Relaxed structures: Fm-3m ScSb(100) on Fm-3m BaS(100)

5 cells of ScSb(100) on 4 of BaS(100), with [031] along [011]; the film is strained by −2.7% and −2.7% in the plane and +1.1% along its normal. The learned potential PET-MAD placed the film on the substrate, for up to three pairs of terminations. DFT then relaxed up to 6 Å on each side of the interface, with the rest of the substrate held and the rest of the film rigid, and the same atoms of each slab alone.

The interface (24 Ba, 24 S, 20 Sb and 20 Sc atoms), relaxed in r2SCAN+rVV10:
88
Lattice="9.034 0 0 0 9.034 0 0 0 43.2" pbc="T T F"
S 0.002 0.002 7.287
S 4.519 0.002 7.287
Ba 2.262 2.259 7.281
Ba 6.779 2.259 7.281
S 0.002 4.519 7.287
S 4.519 4.519 7.287
Ba 2.262 6.776 7.281
Ba 6.779 6.776 7.281
Ba 0.004 0.004 10.421
Ba 4.521 0.004 10.421
S 2.26 2.264 10.413
S 6.777 2.264 10.413
Ba 0.004 4.521 10.421
Ba 4.521 4.521 10.421
S 2.26 6.781 10.413
S 6.777 6.781 10.413
S 0 0 13.63
S 4.517 0 13.63
Ba 2.259 2.259 13.63
Ba 6.775 2.259 13.63
S 0 4.517 13.63
S 4.517 4.517 13.63
Ba 2.259 6.775 13.63
Ba 6.775 6.775 13.63
Ba 0 0 16.824
Ba 4.517 0 16.824
S 2.259 2.259 16.824
S 6.775 2.259 16.824
Ba 0 4.517 16.824
Ba 4.517 4.517 16.824
S 2.259 6.775 16.824
S 6.775 6.775 16.824
Ba 2.258 2.256 20.019
Ba 6.777 2.255 19.978
S 0.026 4.536 20.037
S 4.496 4.54 20.034
Ba 2.259 6.773 20.03
Ba 6.776 6.773 20.019
S 0.022 9.005 20.038
S 4.491 9.01 20.035
S 6.776 2.256 23.01
S 2.259 2.253 23.082
S 6.773 6.777 23.082
Ba 8.965 0.01 23.232
Ba 4.532 0.065 23.226
Ba 9.018 4.443 23.227
Ba 4.587 4.496 23.222
S 2.262 6.762 23.651
Sc 2.269 6.738 26.19
Sb 3.191 0.411 26.702
Sb 6.788 2.213 26.736
Sb 1.348 4.025 26.7
Sb 4.98 5.81 26.701
Sb 8.594 7.653 26.702
Sc 0.475 1.333 27.084
Sc 4.065 3.101 27.078
Sc 7.671 4.936 27.084
Sc 5.904 8.526 27.077
Sc 3.174 0.369 29.752
Sc 6.787 2.213 29.784
Sc 1.366 4.06 29.752
Sc 4.941 5.827 29.752
Sb 2.27 6.732 29.779
Sc 8.632 7.635 29.752
Sb 0.476 1.322 29.907
Sb 4.064 3.107 29.904
Sb 7.679 4.937 29.907
Sb 5.895 8.525 29.904
Sb 3.173 0.408 32.734
Sb 6.787 2.215 32.734
Sb 1.366 4.021 32.734
Sb 4.98 5.828 32.734
Sb 8.593 7.635 32.734
Sc 0.464 1.31 32.838
Sc 4.077 3.117 32.838
Sc 7.691 4.924 32.838
Sc 2.27 6.731 32.838
Sc 5.884 8.538 32.838
Sc 3.172 0.413 35.581
Sc 6.786 2.219 35.581
Sc 1.366 4.026 35.581
Sc 4.979 5.833 35.581
Sc 8.593 7.64 35.581
Sb 0.464 1.313 35.94
Sb 4.077 3.12 35.94
Sb 7.691 4.927 35.94
Sb 2.27 6.734 35.94
Sb 5.884 8.541 35.94

The strained slab of Fm-3m ScSb(100) alone (20 Sb and 20 Sc atoms), relaxed in r2SCAN+rVV10:
40
Lattice="9.034 0 0 0 9.034 0 0 0 22.4" pbc="T T F"
Sb 3.175 0.412 6.613
Sb 6.788 2.219 6.613
Sb 1.368 4.026 6.613
Sb 4.981 5.833 6.613
Sb 8.595 7.64 6.613
Sc 0.464 1.316 6.917
Sc 4.078 3.122 6.917
Sc 7.692 4.929 6.917
Sc 2.271 6.736 6.917
Sc 5.885 8.543 6.917
Sc 3.173 0.41 9.645
Sc 6.786 2.217 9.645
Sc 1.366 4.023 9.645
Sc 4.979 5.83 9.645
Sc 8.593 7.637 9.645
Sb 0.462 1.313 9.788
Sb 4.076 3.12 9.788
Sb 7.69 4.927 9.788
Sb 2.269 6.734 9.788
Sb 5.883 8.54 9.788
Sb 3.17 0.406 12.632
Sb 6.784 2.212 12.632
Sb 1.363 4.019 12.632
Sb 4.977 5.826 12.632
Sb 8.59 7.633 12.632
Sc 0.46 1.308 12.736
Sc 4.074 3.115 12.736
Sc 7.688 4.922 12.736
Sc 2.267 6.729 12.736
Sc 5.881 8.536 12.736
Sc 3.169 0.41 15.479
Sc 6.783 2.217 15.479
Sc 1.363 4.024 15.479
Sc 4.976 5.831 15.479
Sc 8.59 7.638 15.479
Sb 0.46 1.311 15.838
Sb 4.074 3.118 15.838
Sb 7.688 4.925 15.838
Sb 2.267 6.732 15.838
Sb 5.881 8.539 15.838
